Relaxed structures from a DFT study of the etch step (*N)2(*NH)SiF + HF(g) + NH3(g) → (*N)(*NH)SiF2 + *NH + NH3(g) (HF breaking the Si-N back bond (to *N), with NH3 as the proton's relay) on β-Si3N4(0001) with 6.0 NH2 and 6.0 NH per nm²

They can include metastable forms and reference structures, such as a clean host or a free molecule. Learned potentials proposed many of the starting structures, and made any amorphous part.

A slab (F2H47N69Si45), relaxed in r2SCAN+rVV10 with the first 60 atoms held:
163
Lattice="13.1581 0 0 -6.5791 11.3953 0 0 0 25" pbc="T T F"
H 10.907 0.976 6
H 6.859 1.361 6
H 1.971 1.461 6
H 4.328 4.775 6
H 0.28 5.159 6
H 8.55 5.26 6
H -2.251 8.573 6
H 6.859 8.958 6
H 1.971 9.058 6
H 4.546 1.866 6.36
H -0.657 2.727 6.36
H 9.269 3.005 6.359
H -2.033 5.664 6.36
H 5.922 6.525 6.36
H 2.689 6.803 6.359
H 4.546 9.463 6.36
H -0.657 10.323 6.36
H -3.89 10.602 6.359
N 8.772 0 7.197
Si 10.487 0.212 7.197
Si 7.731 1.379 7.197
Si 1.52 2.207 7.197
N -0.203 2.392 7.197
N 4.609 2.426 7.197
N 8.752 2.779 7.197
N 2.193 3.798 7.197
Si 3.908 4.011 7.197
Si 1.152 5.177 7.197
Si 8.099 6.006 7.197
N -1.97 6.225 7.197
N 6.376 6.191 7.197
N 2.173 6.577 7.197
N -4.386 7.597 7.197
Si -2.672 7.809 7.197
Si 7.731 8.975 7.197
Si 1.52 9.804 7.197
N -0.203 9.989 7.197
N 4.609 10.023 7.197
N -4.406 10.375 7.197
N 4.386 0 8.649
N 10.985 1.02 8.649
N 1.97 1.372 8.649
N 6.783 1.406 8.649
Si 5.059 1.591 8.649
Si -1.152 2.42 8.649
Si 9.251 3.586 8.649
N -2.193 3.799 8.649
N 4.406 4.818 8.649
N 0.203 5.205 8.649
N 8.549 5.171 8.649
Si -1.52 5.389 8.649
Si 5.427 6.218 8.649
Si 2.672 7.384 8.649
N 4.386 7.597 8.649
N -2.173 8.617 8.649
N 1.97 8.969 8.649
N 6.782 9.003 8.649
Si 5.059 9.188 8.649
Si -1.152 10.017 8.649
Si -3.908 11.183 8.649
N 8.772 0.003 10.127
Si 10.492 0.202 10.104
Si 7.739 1.392 10.101
Si 1.508 2.216 10.086
N -0.219 2.39 10.1
N 4.62 2.417 10.096
N 8.761 2.794 10.097
N 2.192 3.803 10.118
Si 3.912 4.002 10.102
Si 1.155 5.189 10.105
Si 8.083 6.004 10.103
N -1.96 6.209 10.097
N 6.357 6.184 10.098
N 2.179 6.591 10.095
N -4.385 7.593 10.127
Si -2.664 7.794 10.102
Si 7.739 8.982 10.101
Si 1.507 9.81 10.1
N -0.219 9.989 10.096
N 4.618 10.012 10.094
N -4.399 10.387 10.094
N 1.978 1.392 11.528
Si 2.671 7.409 11.544
N 10.982 1.002 11.561
N 6.797 1.415 11.557
Si 5.077 1.588 11.553
Si -1.163 2.4 11.564
Si 9.249 3.603 11.56
N 4.397 4.802 11.561
N 0.218 5.204 11.561
N 8.53 5.174 11.559
Si -1.499 5.385 11.562
Si 5.411 6.203 11.561
N 4.389 7.6 11.647
N -2.175 8.603 11.554
N 1.965 8.987 11.553
N 6.796 9.004 11.551
Si 5.08 9.185 11.553
Si -1.167 10.005 11.556
Si -3.914 11.198 11.553
N 4.386 0.003 11.655
N -2.188 3.795 11.663
N -0.146 2.363 12.948
N 4.573 2.467 12.934
N 8.75 2.726 12.941
N 6.415 6.209 12.948
N -2.025 6.259 12.934
N 2.152 6.539 12.911
N -0.157 10.007 12.935
N 4.576 10.055 12.937
N -4.439 10.341 12.925
Si 10.486 0.228 13.034
Si 7.727 1.36 13.018
Si 1.541 2.226 12.961
Si 3.88 4.025 13.029
Si 1.134 5.179 13.047
Si 8.114 6.01 13.021
Si -2.691 7.834 13.021
Si 7.717 8.969 13.02
Si 1.537 9.808 13.017
N 2.175 3.8 13.162
N 8.763 7.602 13.18
N 2.198 11.393 13.186
H 9.508 2.685 13.622
H -2.437 5.629 13.622
H 6.084 6.895 13.626
H -0.515 10.651 13.637
H 4.326 1.839 13.69
H -0.541 2.867 13.734
H 2.634 6.845 13.744
H 4.241 9.417 13.654
H -3.802 10.445 13.708
F 2.072 1.381 14.224
N 6.733 1.304 14.439
N 8.682 5.181 14.427
N -2.245 8.719 14.437
N 6.722 8.893 14.437
N 10.9 1.114 14.452
N 4.373 4.699 14.547
N 0.287 5.295 14.523
H -0.513 5.911 14.541
N 2.047 8.965 14.451
H 6.166 2.116 14.637
H 8.379 4.229 14.57
H 5.35 4.972 14.567
H -1.26 8.884 14.588
H 6.139 9.699 14.613
H 11.854 1.291 14.732
H 1.502 8.156 14.723
H 3.826 5.478 14.889
H 0.14 4.478 15.104
H 2.156 9.58 15.246
H 10.323 0.929 15.259
H 7.242 1.02 15.266
H 8.643 5.716 15.282
H -2.69 8.39 15.283
H 7.248 8.655 15.267
H 2.987 3.448 15.874
F 0.051 2.76 15.999
H 1.056 2.821 16.242
H 2.798 1.925 16.427
N 2.465 2.875 16.541
H 2.703 3.188 17.474

A slab (F2H47N69Si45), relaxed in r2SCAN+rVV10 with the first 60 atoms held:
163
Lattice="13.1581 0 0 -6.5791 11.3953 0 0 0 25" pbc="T T F"
H 10.907 0.976 6
H 6.859 1.361 6
H 1.971 1.461 6
H 4.328 4.775 6
H 0.28 5.159 6
H 8.55 5.26 6
H -2.251 8.573 6
H 6.859 8.958 6
H 1.971 9.058 6
H 4.546 1.866 6.36
H -0.657 2.727 6.36
H 9.269 3.005 6.359
H -2.033 5.664 6.36
H 5.922 6.525 6.36
H 2.689 6.803 6.359
H 4.546 9.463 6.36
H -0.657 10.323 6.36
H -3.89 10.602 6.359
N 8.772 0 7.197
Si 10.487 0.212 7.197
Si 7.731 1.379 7.197
Si 1.52 2.207 7.197
N -0.203 2.392 7.197
N 4.609 2.426 7.197
N 8.752 2.779 7.197
N 2.193 3.798 7.197
Si 3.908 4.011 7.197
Si 1.152 5.177 7.197
Si 8.099 6.006 7.197
N -1.97 6.225 7.197
N 6.376 6.191 7.197
N 2.173 6.577 7.197
N -4.386 7.597 7.197
Si -2.672 7.809 7.197
Si 7.731 8.975 7.197
Si 1.52 9.804 7.197
N -0.203 9.989 7.197
N 4.609 10.023 7.197
N -4.406 10.375 7.197
N 4.386 0 8.649
N 10.985 1.02 8.649
N 1.97 1.372 8.649
N 6.783 1.406 8.649
Si 5.059 1.591 8.649
Si -1.152 2.42 8.649
Si 9.251 3.586 8.649
N -2.193 3.799 8.649
N 4.406 4.818 8.649
N 0.203 5.205 8.649
N 8.549 5.171 8.649
Si -1.52 5.389 8.649
Si 5.427 6.218 8.649
Si 2.672 7.384 8.649
N 4.386 7.597 8.649
N -2.173 8.617 8.649
N 1.97 8.969 8.649
N 6.782 9.003 8.649
Si 5.059 9.188 8.649
Si -1.152 10.017 8.649
Si -3.908 11.183 8.649
N 8.772 0.003 10.126
Si 10.492 0.202 10.104
Si 7.739 1.392 10.101
Si 1.508 2.216 10.086
N -0.219 2.389 10.1
N 4.62 2.417 10.096
N 8.761 2.794 10.097
N 2.192 3.803 10.118
Si 3.912 4.002 10.102
Si 1.155 5.189 10.105
Si 8.083 6.004 10.103
N -1.959 6.209 10.097
N 6.357 6.184 10.098
N 2.179 6.591 10.095
N -4.385 7.593 10.128
Si -2.665 7.794 10.102
Si 7.739 8.982 10.101
Si 1.506 9.81 10.1
N -0.22 9.989 10.096
N 4.618 10.012 10.094
N -4.399 10.387 10.094
N 1.978 1.392 11.528
Si 2.672 7.409 11.544
N 10.982 1.002 11.561
N 6.797 1.415 11.557
Si 5.077 1.588 11.553
Si -1.163 2.4 11.564
Si 9.249 3.603 11.56
N 4.397 4.802 11.561
N 0.218 5.204 11.561
N 8.53 5.174 11.559
Si -1.499 5.386 11.562
Si 5.411 6.203 11.561
N 4.389 7.6 11.647
N -2.175 8.604 11.554
N 1.965 8.987 11.553
N 6.796 9.003 11.551
Si 5.08 9.185 11.553
Si -1.167 10.004 11.556
Si -3.914 11.198 11.553
N 4.386 0.003 11.654
N -2.188 3.795 11.664
N -0.146 2.361 12.948
N 4.573 2.467 12.934
N 8.749 2.726 12.941
N 6.415 6.209 12.948
N -2.025 6.259 12.934
N 2.152 6.539 12.911
N -0.157 10.007 12.935
N 4.576 10.055 12.936
N -4.439 10.341 12.925
Si 10.486 0.228 13.034
Si 7.727 1.359 13.018
Si 1.541 2.225 12.961
Si 3.88 4.025 13.029
Si 1.134 5.179 13.048
Si 8.114 6.01 13.021
Si -2.691 7.834 13.021
Si 7.717 8.969 13.02
Si 1.537 9.807 13.017
N 2.175 3.8 13.162
N 8.763 7.602 13.18
N 2.197 11.393 13.186
H 9.507 2.685 13.622
H -2.436 5.63 13.623
H 6.084 6.894 13.626
H -0.515 10.652 13.637
H 4.328 1.839 13.691
H -0.543 2.858 13.738
H 2.634 6.845 13.744
H 4.242 9.417 13.654
H -3.802 10.446 13.708
F 2.072 1.382 14.226
N 6.733 1.303 14.44
N 8.682 5.181 14.427
N -2.245 8.72 14.438
N 6.722 8.894 14.437
N 10.899 1.113 14.452
N 4.373 4.699 14.547
N 0.29 5.297 14.525
H -0.508 5.917 14.541
N 2.047 8.965 14.451
H 6.168 2.117 14.639
H 8.38 4.229 14.57
H 5.35 4.971 14.568
H -1.261 8.885 14.589
H 6.141 9.702 14.614
H 11.852 1.29 14.735
H 1.502 8.156 14.723
H 3.827 5.479 14.887
H 0.131 4.477 15.098
H 2.156 9.58 15.247
H 10.319 0.931 15.258
H 7.242 1.017 15.266
H 8.642 5.717 15.283
H -2.691 8.391 15.283
H 7.249 8.656 15.268
H 2.956 3.46 15.866
F 0.027 2.754 15.99
H 1.032 2.823 16.238
H 2.78 1.944 16.438
N 2.436 2.892 16.538
H 2.668 3.219 17.468

A slab (F2H47N69Si45), relaxed in r2SCAN+rVV10 with the first 60 atoms held:
163
Lattice="13.1581 0 0 -6.5791 11.3953 0 0 0 25" pbc="T T F"
H 10.907 0.976 6
H 6.859 1.361 6
H 1.971 1.461 6
H 4.328 4.775 6
H 0.28 5.159 6
H 8.55 5.26 6
H -2.251 8.573 6
H 6.859 8.958 6
H 1.971 9.058 6
H 4.546 1.866 6.36
H -0.657 2.727 6.36
H 9.269 3.005 6.359
H -2.033 5.664 6.36
H 5.922 6.525 6.36
H 2.689 6.803 6.359
H 4.546 9.463 6.36
H -0.657 10.323 6.36
H -3.89 10.602 6.359
N 8.772 0 7.197
Si 10.487 0.212 7.197
Si 7.731 1.379 7.197
Si 1.52 2.207 7.197
N -0.203 2.392 7.197
N 4.609 2.426 7.197
N 8.752 2.779 7.197
N 2.193 3.798 7.197
Si 3.908 4.011 7.197
Si 1.152 5.177 7.197
Si 8.099 6.006 7.197
N -1.97 6.225 7.197
N 6.376 6.191 7.197
N 2.173 6.577 7.197
N -4.386 7.597 7.197
Si -2.672 7.809 7.197
Si 7.731 8.975 7.197
Si 1.52 9.804 7.197
N -0.203 9.989 7.197
N 4.609 10.023 7.197
N -4.406 10.375 7.197
N 4.386 0 8.649
N 10.985 1.02 8.649
N 1.97 1.372 8.649
N 6.783 1.406 8.649
Si 5.059 1.591 8.649
Si -1.152 2.42 8.649
Si 9.251 3.586 8.649
N -2.193 3.799 8.649
N 4.406 4.818 8.649
N 0.203 5.205 8.649
N 8.549 5.171 8.649
Si -1.52 5.389 8.649
Si 5.427 6.218 8.649
Si 2.672 7.384 8.649
N 4.386 7.597 8.649
N -2.173 8.617 8.649
N 1.97 8.969 8.649
N 6.782 9.003 8.649
Si 5.059 9.188 8.649
Si -1.152 10.017 8.649
Si -3.908 11.183 8.649
N 8.77 0.001 10.127
Si 10.491 0.2 10.103
Si 7.739 1.391 10.101
Si 1.509 2.217 10.087
N -0.218 2.39 10.102
N 4.617 2.416 10.094
N 8.761 2.794 10.096
N 2.193 3.804 10.129
Si 3.914 4.002 10.101
Si 1.157 5.193 10.106
Si 8.085 6.005 10.102
N -1.957 6.209 10.098
N 6.359 6.185 10.095
N 2.179 6.592 10.094
N -4.385 7.594 10.128
Si -2.665 7.795 10.102
Si 7.738 8.983 10.102
Si 1.505 9.806 10.101
N -0.22 9.99 10.095
N 4.617 10.011 10.094
N -4.402 10.389 10.095
N 1.98 1.394 11.532
N 10.979 1.001 11.56
N 6.792 1.419 11.553
Si 5.073 1.584 11.551
Si -1.167 2.398 11.564
Si 9.248 3.603 11.559
N 4.406 4.801 11.56
N 0.221 5.207 11.565
N 8.533 5.176 11.557
Si -1.499 5.386 11.564
Si 5.416 6.209 11.557
Si 2.668 7.405 11.552
N 4.386 7.598 11.646
N -2.176 8.604 11.553
N 1.953 8.976 11.554
N 6.794 9.006 11.552
Si 5.077 9.185 11.554
Si -1.166 10.003 11.556
Si -3.914 11.196 11.554
N 4.384 0 11.651
N -2.188 3.794 11.664
N -0.145 2.363 12.947
N 4.552 2.456 12.93
N 8.745 2.727 12.939
N 6.424 6.223 12.938
N -2.025 6.262 12.931
N 2.171 6.531 12.929
N -0.16 10.007 12.936
N 4.57 10.052 12.935
N -4.441 10.347 12.929
Si 10.475 0.222 13.03
Si 7.722 1.36 13.013
Si 1.54 2.221 12.965
Si 3.896 4.033 13.025
Si 1.14 5.182 13.047
Si 8.121 6.015 13.018
Si -2.689 7.837 13.022
Si 7.716 8.972 13.022
Si 1.535 9.801 13.021
N 2.184 3.796 13.206
N -4.392 7.608 13.18
N 2.185 11.392 13.176
H 9.503 2.681 13.619
H -2.415 5.637 13.634
H 2.894 6.537 13.645
H 6.094 6.917 13.608
H 4.191 9.418 13.637
H -0.52 10.651 13.637
H 4.305 1.823 13.682
H -3.8 10.445 13.71
H -0.579 2.781 13.762
F 2.038 1.397 14.257
N 10.867 1.106 14.449
N 6.723 1.312 14.432
N 4.367 4.921 14.423
N 8.683 5.185 14.425
N -2.237 8.718 14.438
N 6.718 8.888 14.433
N 2.089 8.975 14.433
H 5.341 5.173 14.507
N 0.284 5.315 14.529
H -0.401 6.061 14.525
H 6.165 2.134 14.618
H 8.382 4.232 14.566
H 1.75 8.042 14.613
H -1.253 8.882 14.591
H 6.1 9.67 14.597
H 11.804 1.285 14.776
H -0.135 4.502 14.965
H 10.252 0.952 15.235
H 7.224 1.03 15.264
H 3.963 4.663 15.309
H 8.648 5.719 15.281
H -2.69 8.398 15.283
H 7.234 8.661 15.272
H 2.097 9.534 15.274
H 2.104 3.654 15.47
F -0.476 2.748 16.042
H 0.507 2.919 16.271
N 1.908 3.282 16.4
H 2.517 2.489 16.557
H 2.09 4.001 17.088

A slab (F2H44N68Si45), relaxed in r2SCAN+rVV10 with the first 60 atoms held:
159
Lattice="13.1581 0 0 -6.5791 11.3953 0 0 0 25" pbc="T T F"
H 10.907 0.976 6
H 6.859 1.361 6
H 1.971 1.461 6
H 4.328 4.775 6
H 0.28 5.159 6
H 8.55 5.26 6
H -2.251 8.573 6
H 6.859 8.958 6
H 1.971 9.058 6
H 4.546 1.866 6.36
H -0.657 2.727 6.36
H 9.269 3.005 6.359
H -2.033 5.664 6.36
H 5.922 6.525 6.36
H 2.689 6.803 6.359
H 4.546 9.463 6.36
H -0.657 10.323 6.36
H -3.89 10.602 6.359
N 8.772 0 7.197
Si 10.487 0.212 7.197
Si 7.731 1.379 7.197
Si 1.52 2.207 7.197
N -0.203 2.392 7.197
N 4.609 2.426 7.197
N 8.752 2.779 7.197
N 2.193 3.798 7.197
Si 3.908 4.011 7.197
Si 1.152 5.177 7.197
Si 8.099 6.006 7.197
N -1.97 6.225 7.197
N 6.376 6.191 7.197
N 2.173 6.577 7.197
N -4.386 7.597 7.197
Si -2.672 7.809 7.197
Si 7.731 8.975 7.197
Si 1.52 9.804 7.197
N -0.203 9.989 7.197
N 4.609 10.023 7.197
N -4.406 10.375 7.197
N 4.386 0 8.649
N 10.985 1.02 8.649
N 1.97 1.372 8.649
N 6.783 1.406 8.649
Si 5.059 1.591 8.649
Si -1.152 2.42 8.649
Si 9.251 3.586 8.649
N -2.193 3.799 8.649
N 4.406 4.818 8.649
N 0.203 5.205 8.649
N 8.549 5.171 8.649
Si -1.52 5.389 8.649
Si 5.427 6.218 8.649
Si 2.672 7.384 8.649
N 4.386 7.597 8.649
N -2.173 8.617 8.649
N 1.97 8.969 8.649
N 6.782 9.003 8.649
Si 5.059 9.188 8.649
Si -1.152 10.017 8.649
Si -3.908 11.183 8.649
N 8.779 0.016 10.126
Si 10.501 0.207 10.108
Si 7.739 1.399 10.101
Si 1.487 2.19 10.132
N -0.232 2.41 10.099
N 4.604 2.411 10.09
N 8.756 2.801 10.095
Si 3.911 4.001 10.12
Si 1.158 5.182 10.118
Si 8.08 6.004 10.1
N -1.955 6.217 10.091
N 6.358 6.195 10.09
N 2.185 6.586 10.095
N 8.772 7.586 10.135
Si -2.665 7.798 10.099
Si 7.736 8.97 10.099
Si 1.516 9.823 10.09
N -0.207 9.99 10.082
N 4.626 10.018 10.095
N -4.351 10.325 10.061
N 2.189 3.779 10.185
N 1.845 1.206 11.541
Si 5.071 1.585 11.541
Si -1.202 2.46 11.547
Si 2.669 7.437 11.533
N 1.956 9.003 11.54
Si -1.138 9.993 11.542
Si -3.848 11.109 11.51
N 10.999 1.016 11.566
N 6.79 1.438 11.551
Si 9.228 3.618 11.555
N 10.943 3.834 11.637
N 4.423 4.802 11.579
N 0.227 5.243 11.581
N 8.516 5.183 11.557
Si -1.496 5.406 11.556
Si 5.417 6.218 11.553
N 4.39 7.608 11.635
N -2.149 8.593 11.551
N 6.81 9.051 11.568
Si 5.081 9.198 11.565
N -2.162 11.385 11.608
N 4.495 2.423 12.899
N -0.151 2.525 12.89
N 8.743 2.743 12.937
N -2.029 6.25 12.939
N 6.436 6.272 12.917
N 2.141 6.633 12.935
N -0.155 10.015 12.933
N 4.488 10.034 12.927
N -4.293 10.284 12.928
Si 10.462 0.235 13.028
Si 1.008 1.321 13.011
Si 7.708 1.385 13.019
Si 8.119 6.029 13.014
Si -2.668 7.83 13.021
Si 7.75 8.976 13.032
Si 1.54 9.824 13.01
Si 3.989 4.04 13.088
Si 1.149 5.25 13.063
N 8.753 0.022 13.175
N -4.368 7.607 13.185
F 0.093 0.076 13.418
N 2.309 4.058 13.421
H 4.175 1.798 13.629
H 9.505 2.684 13.613
H -0.33 3.237 13.594
H -2.49 5.615 13.592
H 2.875 6.651 13.634
H 6.099 6.946 13.603
H 4.071 9.398 13.604
H -3.537 10.227 13.608
H -0.506 10.686 13.614
H 2.048 3.34 14.077
F 1.912 1.465 14.328
N 10.83 1.158 14.443
N 6.696 1.328 14.42
N 0.102 5.141 14.435
N 8.665 5.187 14.421
N -2.206 8.717 14.431
N 6.74 8.874 14.429
N 2.077 9.014 14.448
H 8.363 4.231 14.549
N 4.695 4.643 14.536
H 5.646 4.981 14.514
H -0.659 5.8 14.503
H 6.069 2.104 14.587
H 1.677 8.106 14.634
H -1.223 8.901 14.569
H 6.104 9.641 14.587
H 11.785 1.359 14.685
H 4.126 5.207 15.146
H 10.297 0.893 15.259
H 7.183 1.077 15.269
H 0.573 5.014 15.32
H 8.608 5.714 15.281
H -2.651 8.41 15.285
H 7.242 8.644 15.276
H 2.038 9.601 15.27
